Relaxed structures from a DFT study of F on O's site next to a vacancy of Al in Al2O3 (R-3c)

They can include metastable forms and reference structures, such as a clean host or a free molecule. Learned potentials proposed many of the starting structures, and made any amorphous part.

A periodic cell (Al75FO113, charge -1, net moment 1 μB), relaxed in DD-r2SCAN (32.2% exact exchange):
189
Lattice="4.7188 10.8976 -4.2966 7.0782 -9.5354 -4.2966 -11.797 -1.3622 -4.2966" pbc="T T T"
O -0.722 -1.479 -11.807
O 1.638 0.107 -11.819
O -0.91 1.366 -11.806
Al 0.001 -0.002 -10.984
Al -0.002 -2.726 -10.504
Al -2.358 1.358 -10.507
Al 2.366 1.364 -10.504
O -1.63 -5.347 -9.672
O -3.802 -4.095 -9.677
O 0.912 -4.091 -9.669
O -1.631 -2.84 -9.673
O 3.078 -2.841 -9.662
O -3.998 -1.25 -9.655
O 0.725 -1.256 -9.667
O -1.446 -0.003 -9.661
O 3.259 0 -9.661
O 0.726 1.249 -9.671
O -3.997 1.251 -9.657
O -1.637 2.828 -9.659
O 3.086 2.838 -9.666
O -3.807 4.083 -9.664
O 0.915 4.074 -9.674
O -1.642 5.326 -9.668
O 5.413 -1.277 -9.613
O 5.431 1.249 -9.646
Al 0.002 -5.454 -8.818
Al -4.716 -5.449 -8.829
Al -2.357 -1.372 -8.815
Al 2.363 -1.362 -8.827
Al 7.078 -1.34 -8.847
Al -4.716 2.721 -8.847
Al 0.008 2.724 -8.835
Al 4.736 2.719 -8.842
Al -2.334 6.816 -8.815
Al -4.718 -8.182 -8.355
Al -2.358 -4.092 -8.361
Al 0.003 -0.009 -8.363
Al 4.727 0.009 -8.356
Al 9.428 0.005 -8.359
Al -2.358 4.089 -8.357
Al 2.366 4.093 -8.358
Al -4.711 8.167 -8.353
Al 2.355 -4.084 -8.348
Al -4.72 -0.012 -8.338
O -3.072 -2.623 -7.559
O -0.917 -9.53 -7.515
O -3.078 -8.282 -7.523
O -5.442 -6.707 -7.521
O -0.724 -6.692 -7.517
O -3.27 -5.462 -7.536
O 1.444 -5.431 -7.508
O -5.441 -4.2 -7.527
O -0.726 -4.193 -7.52
O 3.996 -4.2 -7.522
O 1.628 -2.61 -7.517
O 6.357 -2.618 -7.512
O -5.653 -1.366 -7.515
O 3.796 -1.358 -7.51
O 8.526 -1.363 -7.512
O -0.92 -1.348 -7.513
O -3.089 -0.086 -7.502
O 1.632 -0.108 -7.519
O 6.355 -0.111 -7.5
O -5.444 1.465 -7.489
O -0.704 1.474 -7.529
O 3.991 1.473 -7.508
O 8.717 1.475 -7.501
O -3.28 2.719 -7.515
O 1.447 2.728 -7.519
O 6.162 2.728 -7.5
O -5.446 3.983 -7.526
O -0.723 3.977 -7.519
O 3.993 3.976 -7.51
O 8.717 3.979 -7.508
O -7.801 5.555 -7.52
O -3.084 5.551 -7.515
O 1.637 5.553 -7.515
O -5.635 6.809 -7.518
O -0.917 6.827 -7.525
O -3.101 8.054 -7.502
O 1.603 -8.195 -7.421
Al -7.076 -6.813 -6.682
Al -2.356 -6.809 -6.683
Al 2.358 -6.805 -6.655
Al -4.684 -2.735 -6.655
Al -0.019 -2.713 -6.679
Al 4.719 -2.723 -6.689
Al 9.436 -2.722 -6.686
Al -7.107 1.386 -6.722
Al -2.309 1.371 -6.711
Al 2.356 1.363 -6.687
Al 7.078 1.362 -6.68
Al -4.714 5.465 -6.678
Al -0.007 5.475 -6.702
Al 4.717 5.452 -6.693
Al -2.359 9.533 -6.657
Al -7.094 -1.453 -6.257
Al -4.721 -5.457 -6.208
Al 4.72 -5.452 -6.212
Al -0.003 -5.439 -6.194
Al -2.415 -1.357 -6.165
Al 2.353 -1.364 -6.208
Al 7.081 -1.363 -6.211
Al -9.441 2.727 -6.211
Al 0.002 2.738 -6.204
Al 4.714 2.726 -6.215
Al -4.759 2.774 -6.244
Al -2.351 6.818 -6.205
Al 2.353 6.821 -6.219
Al 7.082 6.811 -6.205
O 3.078 -8.046 -5.352
O 5.636 -6.815 -5.373
O -1.643 -5.554 -5.369
O 7.806 -5.563 -5.374
O 3.09 -5.546 -5.37
O -8.71 -3.982 -5.367
O -3.999 -4.034 -5.388
O 0.723 -3.966 -5.367
O 5.443 -3.98 -5.374
O -6.186 -2.739 -5.382
O -1.441 -2.723 -5.371
O 3.271 -2.726 -5.372
O -3.982 -1.585 -5.426
O -8.713 -1.48 -5.379
O 0.716 -1.46 -5.371
O 5.44 -1.473 -5.372
O -6.547 0.097 -5.384
O -1.678 0.138 -5.362
O 3.075 0.111 -5.376
O -8.495 1.341 -5.381
O 0.905 1.365 -5.37
O 5.631 1.37 -5.363
F -3.807 1.462 -5.414
O -6.347 2.606 -5.372
O -1.651 2.601 -5.385
O 3.076 2.618 -5.37
O -4.003 4.19 -5.374
O 0.72 4.199 -5.37
O 5.44 4.195 -5.362
O -1.45 5.44 -5.372
O 3.272 5.453 -5.373
O 0.719 6.702 -5.369
O 5.443 6.702 -5.369
O 3.091 8.276 -5.367
O 0.927 9.537 -5.354
O 0.902 -6.77 -5.322
Al 4.716 0.004 -4.553
Al 4.703 -8.183 -4.545
Al -2.397 -4.072 -4.541
Al 2.357 -4.087 -4.532
Al -9.42 -0.002 -4.525
Al -0.016 0.004 -4.528
Al -2.36 4.069 -4.538
Al 2.352 4.094 -4.543
Al 4.715 8.177 -4.532
Al 2.362 -6.821 -4.058
Al -0.012 -2.726 -4.06
Al 4.725 -2.732 -4.065
Al -4.72 -2.547 -4.073
Al 2.35 1.359 -4.065
Al -0.006 5.457 -4.067
Al 4.714 5.461 -4.075
Al -2.388 1.293 -3.985
Al -6.989 1.368 -3.979
O 1.645 -5.337 -3.211
O -0.913 -4.089 -3.223
O 3.807 -4.086 -3.221
O -3.077 -2.837 -3.22
O 1.632 -2.838 -3.222
O -0.712 -1.252 -3.216
O 3.976 -1.266 -3.239
O 1.447 0 -3.222
O 3.986 1.25 -3.244
O -0.709 1.254 -3.219
O -3.085 2.828 -3.24
O 1.641 2.837 -3.221
O -0.912 4.083 -3.226
O 3.8 4.099 -3.232
O 1.636 5.338 -3.226
O -5.5 -1.309 -3.112
O -3.18 0.012 -3.112
Al -2.364 -1.36 -2.369
Al 2.341 -1.371 -2.385
Al 0.002 2.724 -2.385
Al -4.72 0.004 -2.113
Al 0.001 0 -1.901
O 0.919 -1.367 -1.072
O 0.736 1.474 -1.072
O -1.595 -0.116 -1.024

A periodic cell (Al75FO113, charge -2), relaxed in DD-r2SCAN (32.2% exact exchange):
189
Lattice="4.7188 10.8976 -4.2966 7.0782 -9.5354 -4.2966 -11.797 -1.3622 -4.2966" pbc="T T T"
O -0.906 1.324 -11.871
O -0.725 -1.478 -11.822
O 1.642 0.102 -11.811
Al -0.003 0.002 -10.983
Al -2.364 4.087 -10.774
Al -0.005 -2.725 -10.502
Al -2.361 1.361 -10.528
Al 2.34 1.359 -10.48
O -1.603 2.753 -9.779
O -3.892 4.095 -9.771
O -1.629 -5.34 -9.672
O -3.8 -4.098 -9.682
O 0.909 -4.084 -9.683
O -1.641 -2.84 -9.675
O -3.997 -1.256 -9.669
O 0.725 -1.256 -9.669
O 5.448 -1.239 -9.659
O -1.447 -0.022 -9.687
O 3.268 -0.001 -9.652
O 0.712 1.256 -9.665
O 5.435 1.252 -9.659
O 3.079 2.831 -9.661
O 3.086 -2.824 -9.633
O -3.989 1.255 -9.644
O 0.906 4.091 -9.644
Al -4.735 -5.464 -8.834
Al 0.022 -5.431 -8.829
Al -2.358 -1.363 -8.836
Al 2.352 -1.382 -8.807
Al 7.082 -1.355 -8.829
Al 4.719 2.73 -8.819
Al -4.598 2.816 -8.817
Al -0.144 2.78 -8.824
Al -2.34 6.659 -8.821
Al 2.518 -4.153 -8.361
Al -2.359 -4.092 -8.363
Al -4.723 0.025 -8.354
Al 0.008 0.015 -8.375
Al 9.437 0.01 -8.364
Al 2.341 4.067 -8.357
Al -4.694 8.161 -8.351
Al -4.744 -8.158 -8.314
Al 4.714 0.002 -8.348
O -5.413 -4.172 -7.571
O -0.92 -9.532 -7.51
O -3.087 -8.287 -7.511
O -5.43 -6.69 -7.527
O -0.726 -6.699 -7.517
O -3.259 -5.452 -7.524
O 1.462 -5.457 -7.539
O -0.719 -4.196 -7.525
O -3.076 -2.616 -7.527
O 1.656 -2.627 -7.516
O 6.356 -2.634 -7.547
O -5.629 -1.356 -7.52
O -0.906 -1.364 -7.53
O 8.524 -1.363 -7.527
O 3.813 -1.346 -7.5
O -3.084 -0.122 -7.523
O 1.638 -0.112 -7.513
O 6.357 -0.112 -7.516
O -5.448 1.468 -7.499
O -0.717 1.457 -7.537
O 3.999 1.475 -7.51
O 8.709 1.459 -7.516
O 1.453 2.722 -7.496
O 6.157 2.729 -7.503
O -5.458 3.978 -7.538
O 3.983 3.975 -7.515
O 8.721 3.965 -7.534
O -7.809 5.552 -7.53
O 1.647 5.563 -7.526
O -5.641 6.817 -7.521
O -0.902 6.827 -7.544
O -3.081 8.069 -7.497
O 4 -4.147 -7.408
O -3.274 2.725 -7.4
O -0.724 3.97 -7.406
O -3.073 5.56 -7.396
Al -2.362 -6.812 -6.674
Al 2.349 -6.827 -6.662
Al -4.721 -2.729 -6.691
Al 0.023 -2.725 -6.701
Al 4.721 -2.724 -6.663
Al 9.431 -2.735 -6.695
Al -2.339 1.32 -6.686
Al -7.082 1.351 -6.68
Al 2.368 1.357 -6.681
Al 7.08 1.368 -6.673
Al 4.718 5.447 -6.684
Al -4.765 5.451 -6.685
Al 0.021 5.487 -6.73
Al -2.364 9.543 -6.679
Al -2.361 4.084 -6.446
Al 4.613 -5.444 -6.283
Al 2.357 -9.53 -6.203
Al -4.72 -5.447 -6.228
Al 0.007 -5.447 -6.21
Al -7.069 -1.381 -6.188
Al -2.355 -1.368 -6.21
Al 2.364 -1.371 -6.2
Al 7.082 -1.367 -6.207
Al -9.431 2.726 -6.202
Al -4.748 2.687 -6.198
Al 0.048 2.716 -6.205
Al 4.729 2.738 -6.187
Al 2.372 6.825 -6.218
Al 7.072 6.806 -6.221
Al -2.378 6.855 -6.197
O -6.302 -5.491 -5.477
O -1.633 2.624 -5.468
O -3.991 4.198 -5.479
O -1.425 5.446 -5.474
O 0.896 -6.817 -5.374
O 5.651 -6.787 -5.401
O -1.634 -5.56 -5.374
O 7.819 -5.573 -5.368
O -3.975 -3.968 -5.392
O 0.723 -3.967 -5.379
O 5.453 -3.998 -5.391
O -6.163 -2.735 -5.369
O -1.441 -2.723 -5.376
O -8.713 -1.475 -5.363
O -3.995 -1.469 -5.376
O 0.719 -1.464 -5.37
O 5.45 -1.475 -5.377
O -6.357 0.104 -5.358
O -1.637 0.108 -5.383
O 3.087 0.11 -5.362
O -8.529 1.354 -5.364
O 0.925 1.354 -5.363
O 5.631 1.359 -5.365
O -6.371 2.609 -5.365
O 3.086 2.614 -5.355
O 5.444 4.201 -5.362
O 3.264 5.45 -5.374
O 0.731 6.715 -5.39
O 5.419 6.712 -5.384
O 3.08 8.294 -5.378
O 0.911 9.535 -5.373
O 3.051 -8.086 -5.331
O 3.045 -5.564 -5.345
O -8.716 -3.988 -5.344
O 3.27 -2.696 -5.328
O -3.817 1.357 -5.338
O 0.734 4.194 -5.332
Al 4.712 -8.143 -4.548
Al -2.358 -4.084 -4.546
Al 2.366 -4.085 -4.523
Al -9.439 -0.008 -4.515
Al -4.705 0.001 -4.515
Al -0.023 0.01 -4.537
Al 4.727 -0.012 -4.524
Al 2.36 4.092 -4.519
Al 4.716 8.171 -4.535
Al -0.038 5.459 -4.155
Al -4.737 -2.722 -4.085
Al 0.002 -2.72 -4.07
Al -7.082 1.363 -4.053
Al 2.363 1.353 -4.055
Al -2.39 1.514 -4.065
Al 4.731 5.436 -4.078
Al 2.371 -6.797 -4.033
Al 4.717 -2.754 -4.041
O 1.589 -5.326 -3.259
O -0.919 -4.079 -3.228
O 3.79 -4.084 -3.226
O -3.086 -2.827 -3.234
O 1.622 -2.822 -3.215
O -5.443 -1.252 -3.217
O 4.004 -1.254 -3.211
O -0.729 -1.242 -3.228
O -3.275 0.017 -3.224
O 1.442 -0.003 -3.215
O -5.462 1.243 -3.208
O 3.994 1.245 -3.214
O -0.721 1.287 -3.244
O 1.636 2.821 -3.206
F -0.776 4.081 -3.165
O 3.796 4.085 -3.217
O 1.611 5.336 -3.23
O -3.109 2.788 -3.091
Al 2.367 -1.369 -2.376
Al -2.375 -1.342 -2.405
Al 0.047 2.658 -2.307
Al -0.004 -0.021 -1.912
O 0.913 -1.365 -1.072
O -1.646 -0.103 -1.089
O 0.729 1.447 -1.067

A periodic cell (Al75FO113, net moment 2 μB), relaxed in r2SCAN:
189
Lattice="4.7594 10.9914 -4.332 7.1392 -9.6175 -4.332 -11.8986 -1.3739 -4.332" pbc="T T T"
O -0.731 -1.491 -11.905
O 1.648 0.108 -11.913
O -0.921 1.375 -11.904
Al -0.001 -0.003 -11.078
Al -0.001 -2.751 -10.588
Al -2.377 1.373 -10.593
Al 2.38 1.379 -10.584
O -1.649 -5.39 -9.748
O -3.838 -4.125 -9.75
O 0.92 -4.127 -9.748
O -1.648 -2.864 -9.749
O 3.105 -2.866 -9.744
O -4.034 -1.261 -9.732
O 0.728 -1.265 -9.744
O 5.47 -1.283 -9.714
O -1.463 -0.001 -9.736
O 3.288 -0.001 -9.74
O -4.027 1.261 -9.734
O 0.729 1.263 -9.749
O 5.482 1.256 -9.738
O -1.65 2.859 -9.742
O 3.108 2.865 -9.744
O -3.834 4.122 -9.745
O 0.921 4.127 -9.749
O -1.647 5.384 -9.748
Al -4.758 -5.5 -8.914
Al 0.001 -5.507 -8.895
Al -2.381 -1.384 -8.914
Al 2.382 -1.376 -8.903
Al 7.141 -1.356 -8.917
Al -4.756 2.749 -8.924
Al 4.775 2.741 -8.918
Al 0.006 2.752 -8.909
Al -2.374 6.871 -8.898
Al -4.76 -8.253 -8.422
Al -2.375 -4.128 -8.428
Al 2.377 -4.125 -8.418
Al -4.76 0.003 -8.412
Al 0.009 -0.004 -8.434
Al 4.767 0.009 -8.42
Al 9.511 0.005 -8.424
Al -2.378 4.124 -8.424
Al 2.388 4.125 -8.423
Al -4.761 8.238 -8.42
O -0.931 -9.616 -7.572
O -3.109 -8.352 -7.58
O -5.488 -6.761 -7.585
O -0.725 -6.757 -7.583
O -3.303 -5.496 -7.584
O 1.457 -5.481 -7.571
O -5.492 -4.24 -7.588
O -0.732 -4.23 -7.581
O 4.031 -4.24 -7.585
O -3.109 -2.636 -7.604
O 1.65 -2.635 -7.581
O 6.409 -2.638 -7.575
O -5.682 -1.361 -7.551
O -0.922 -1.369 -7.578
O 3.835 -1.372 -7.576
O 8.596 -1.372 -7.576
O 1.648 -0.11 -7.582
O 6.41 -0.113 -7.566
O -5.485 1.484 -7.556
O -0.712 1.483 -7.59
O 4.029 1.486 -7.574
O 8.791 1.485 -7.567
O -3.306 2.744 -7.577
O 6.217 2.749 -7.567
O 1.459 2.751 -7.582
O -5.49 4.019 -7.59
O -0.73 4.008 -7.58
O 4.028 4.011 -7.573
O 8.791 4.011 -7.573
O -7.87 5.603 -7.581
O -3.11 5.601 -7.58
O 1.648 5.606 -7.581
O -5.685 6.868 -7.58
O -0.925 6.87 -7.583
O -3.124 8.123 -7.57
O 1.621 -8.28 -7.484
O -3.122 -0.098 -7.538
Al -4.771 -2.767 -6.766
Al -7.155 1.387 -6.766
Al -2.329 1.394 -6.768
Al -7.139 -6.871 -6.743
Al -2.37 -6.868 -6.744
Al 2.379 -6.863 -6.718
Al 0.006 -2.754 -6.738
Al 4.758 -2.75 -6.747
Al 9.517 -2.745 -6.745
Al 2.379 1.375 -6.745
Al 7.139 1.374 -6.741
Al -4.758 5.51 -6.737
Al -0.003 5.503 -6.744
Al 4.761 5.497 -6.748
Al -2.404 9.617 -6.712
Al -4.763 -5.506 -6.268
Al 4.762 -5.5 -6.261
Al -7.161 -1.424 -6.272
Al -2.343 -1.364 -6.27
Al 2.378 -1.373 -6.258
Al 7.137 -1.374 -6.26
Al 4.757 2.749 -6.263
Al -9.522 2.756 -6.269
Al -4.803 2.799 -6.296
Al 0.005 2.755 -6.252
Al -2.379 6.867 -6.252
Al 2.374 6.872 -6.254
Al 7.14 6.869 -6.257
Al 0.001 -5.495 -6.248
F -3.841 1.461 -5.459
O 3.11 -8.124 -5.406
O 5.684 -6.873 -5.417
O 0.914 -6.836 -5.371
O -1.655 -5.599 -5.414
O 3.117 -5.599 -5.416
O 7.875 -5.61 -5.417
O -8.788 -4.016 -5.414
O -4.021 -4.005 -5.418
O 0.731 -4.004 -5.413
O 5.49 -4.012 -5.42
O -6.22 -2.752 -5.417
O -1.449 -2.746 -5.418
O 3.301 -2.748 -5.416
O -3.948 -1.668 -5.424
O -8.801 -1.497 -5.417
O 0.724 -1.476 -5.418
O 5.489 -1.481 -5.405
O -6.618 0.116 -5.422
O -1.686 0.133 -5.409
O 3.102 0.111 -5.42
O -8.592 1.359 -5.418
O 0.915 1.374 -5.415
O 5.683 1.379 -5.404
O -6.402 2.632 -5.418
O -1.666 2.618 -5.426
O 3.104 2.638 -5.417
O -4.036 4.225 -5.42
O 0.726 4.233 -5.415
O 5.488 4.231 -5.409
O -1.462 5.485 -5.415
O 3.3 5.497 -5.417
O 0.723 6.757 -5.413
O 5.488 6.758 -5.415
O 3.112 8.348 -5.41
O 0.923 9.618 -5.415
Al 4.746 -8.251 -4.583
Al -2.38 -4.111 -4.562
Al 2.381 -4.126 -4.573
Al -9.508 -0.005 -4.56
Al -0.006 0.003 -4.564
Al 4.75 0.008 -4.584
Al -2.382 4.102 -4.576
Al 2.375 4.124 -4.582
Al 4.755 8.244 -4.571
Al 2.382 -6.88 -4.091
Al 4.754 -2.753 -4.101
Al -4.788 -2.672 -4.051
Al 0.003 -2.746 -4.088
Al 2.371 1.373 -4.097
Al -0.008 5.5 -4.092
Al 4.754 5.503 -4.103
Al -2.398 1.31 -4.022
Al -7.043 1.355 -4.035
O 1.653 -2.861 -3.25
O 4.026 -1.267 -3.253
O 4.023 1.262 -3.273
O -3.113 2.845 -3.27
O 1.653 2.861 -3.25
O -0.921 4.115 -3.252
O 3.835 4.129 -3.255
O 1.649 5.385 -3.252
O 1.659 -5.383 -3.241
O -0.92 -4.121 -3.25
O 3.841 -4.121 -3.249
O -3.11 -2.867 -3.242
O -5.546 -1.33 -3.159
O -0.718 -1.266 -3.245
O -3.217 -0.005 -3.166
O 1.461 -0.001 -3.249
O -0.716 1.26 -3.244
Al -2.377 -1.38 -2.39
Al 2.368 -1.381 -2.406
Al 0.003 2.745 -2.406
Al -4.756 0.014 -2.107
Al 0.003 -0.001 -1.914
O 0.923 -1.381 -1.081
O 0.738 1.486 -1.079
O -1.621 -0.118 -1.044

A periodic cell (Al75FO113, charge -2), relaxed in r2SCAN:
189
Lattice="4.7594 10.9914 -4.332 7.1392 -9.6175 -4.332 -11.8986 -1.3739 -4.332" pbc="T T T"
O -0.914 1.336 -11.969
O -0.731 -1.491 -11.92
O 1.656 0.102 -11.909
Al -0.003 0.002 -11.076
Al -2.384 4.123 -10.863
Al -0.005 -2.748 -10.587
Al -2.381 1.372 -10.612
Al 2.36 1.371 -10.563
O -1.619 2.778 -9.86
O -3.924 4.131 -9.852
O -1.643 -5.386 -9.751
O -3.832 -4.133 -9.762
O 0.916 -4.12 -9.765
O -1.655 -2.864 -9.754
O -1.46 -0.022 -9.767
O 3.113 -2.849 -9.71
O -4.032 -1.266 -9.748
O 0.731 -1.267 -9.749
O 5.494 -1.25 -9.738
O 3.296 -0.001 -9.731
O -4.023 1.267 -9.722
O 0.718 1.267 -9.744
O 5.481 1.263 -9.738
O 3.105 2.856 -9.74
O 0.912 4.126 -9.722
Al -4.776 -5.511 -8.909
Al 0.024 -5.477 -8.904
Al -2.378 -1.375 -8.911
Al 2.372 -1.395 -8.88
Al 7.142 -1.366 -8.904
Al -4.636 2.843 -8.892
Al -0.148 2.804 -8.9
Al 4.759 2.754 -8.893
Al -2.359 6.714 -8.896
Al -4.785 -8.228 -8.379
Al 2.542 -4.189 -8.428
Al -2.379 -4.128 -8.431
Al -4.763 0.026 -8.421
Al 0.008 0.015 -8.443
Al 4.754 0.002 -8.414
Al 9.518 0.01 -8.431
Al 2.36 4.102 -8.424
Al -4.733 8.23 -8.417
O -0.929 -9.614 -7.571
O -3.114 -8.359 -7.573
O -0.732 -6.757 -7.579
O -5.477 -6.747 -7.588
O -3.287 -5.499 -7.586
O 1.476 -5.504 -7.602
O -5.46 -4.208 -7.635
O -0.725 -4.233 -7.587
O 6.41 -2.657 -7.61
O -3.102 -2.638 -7.589
O 1.671 -2.649 -7.578
O -5.677 -1.367 -7.582
O -0.914 -1.376 -7.592
O 3.846 -1.358 -7.561
O 8.597 -1.375 -7.589
O -3.11 -0.122 -7.585
O 1.652 -0.113 -7.575
O 6.412 -0.114 -7.577
O -5.495 1.48 -7.559
O -0.723 1.47 -7.602
O 4.034 1.487 -7.571
O 8.784 1.472 -7.578
O 1.466 2.746 -7.556
O 6.21 2.753 -7.565
O -5.504 4.012 -7.602
O 4.017 4.009 -7.578
O 8.796 3.999 -7.596
O -7.876 5.6 -7.593
O 1.661 5.611 -7.589
O -5.689 6.875 -7.583
O -0.91 6.885 -7.609
O -3.109 8.139 -7.557
O 4.036 -4.184 -7.468
O -3.302 2.748 -7.461
O -0.731 4.004 -7.468
O -3.1 5.607 -7.457
Al 9.512 -2.759 -6.752
Al 0.023 -2.749 -6.759
Al 0.02 5.536 -6.789
Al -2.382 -6.87 -6.731
Al 2.368 -6.886 -6.719
Al -4.762 -2.752 -6.749
Al 4.762 -2.749 -6.719
Al -2.357 1.331 -6.743
Al -7.143 1.362 -6.736
Al 2.389 1.369 -6.738
Al 7.141 1.379 -6.73
Al -4.807 5.496 -6.742
Al 4.758 5.493 -6.742
Al -2.384 9.626 -6.736
Al -2.381 4.119 -6.498
Al 2.378 -9.613 -6.251
Al -4.761 -5.494 -6.278
Al 0.006 -5.494 -6.259
Al 4.651 -5.491 -6.333
Al -2.375 -1.38 -6.259
Al 7.144 -1.378 -6.256
Al -9.512 2.75 -6.251
Al 0.05 2.741 -6.254
Al 2.392 6.884 -6.268
Al 7.133 6.864 -6.27
Al -7.129 -1.393 -6.237
Al 2.384 -1.382 -6.248
Al -4.788 2.709 -6.247
Al 4.77 2.762 -6.235
Al -2.401 6.915 -6.246
O -6.356 -5.54 -5.522
O -1.647 2.647 -5.513
O -4.026 4.234 -5.523
O -1.437 5.494 -5.52
O 3.077 -8.156 -5.374
O 0.903 -6.876 -5.419
O 5.7 -6.845 -5.446
O -1.648 -5.608 -5.418
O 3.071 -5.612 -5.389
O 7.886 -5.621 -5.413
O -8.79 -4.023 -5.387
O -4.009 -4.002 -5.437
O 0.729 -4.001 -5.424
O 5.5 -4.033 -5.436
O -6.216 -2.759 -5.414
O -1.453 -2.747 -5.421
O 3.298 -2.719 -5.371
O -8.788 -1.489 -5.406
O -4.029 -1.481 -5.42
O 0.725 -1.476 -5.413
O 5.497 -1.487 -5.422
O -6.411 0.105 -5.402
O -1.651 0.109 -5.429
O 3.114 0.111 -5.405
O -8.602 1.366 -5.408
O -3.849 1.37 -5.379
O 0.933 1.366 -5.407
O 5.68 1.371 -5.408
O -6.426 2.632 -5.408
O 3.113 2.637 -5.398
O 0.741 4.23 -5.374
O 5.491 4.237 -5.407
O 3.292 5.497 -5.419
O 0.737 6.774 -5.435
O 5.466 6.77 -5.428
O 3.106 8.366 -5.423
O 0.918 9.617 -5.417
Al 4.753 -8.213 -4.588
Al -2.378 -4.12 -4.586
Al 2.386 -4.12 -4.561
Al -9.52 -0.009 -4.553
Al -4.745 0.001 -4.554
Al -0.024 0.011 -4.577
Al 4.768 -0.012 -4.563
Al 2.381 4.128 -4.558
Al 4.756 8.241 -4.575
Al -0.036 5.507 -4.19
Al 2.391 -6.856 -4.064
Al 4.757 -2.778 -4.072
Al -4.778 -2.745 -4.118
Al 0.001 -2.742 -4.102
Al -7.143 1.375 -4.084
Al 2.384 1.365 -4.086
Al -2.412 1.53 -4.095
Al 4.772 5.482 -4.11
O 1.603 -5.372 -3.286
O -0.928 -4.114 -3.255
O 3.823 -4.119 -3.252
O -3.113 -2.851 -3.261
O -0.735 -1.252 -3.255
O -3.304 0.018 -3.25
O -0.728 1.3 -3.272
O 1.625 5.382 -3.257
O 1.636 -2.846 -3.241
O -5.49 -1.262 -3.244
O 4.039 -1.264 -3.237
O 1.454 -0.003 -3.241
O -5.509 1.254 -3.233
O 4.028 1.256 -3.24
O 1.651 2.845 -3.231
F -0.784 4.115 -3.194
O 3.829 4.12 -3.243
O -3.137 2.815 -3.116
Al -2.396 -1.353 -2.427
Al 2.387 -1.381 -2.397
Al 0.049 2.679 -2.327
Al -0.004 -0.023 -1.926
O 0.921 -1.377 -1.081
O -1.66 -0.104 -1.099
O 0.736 1.458 -1.076
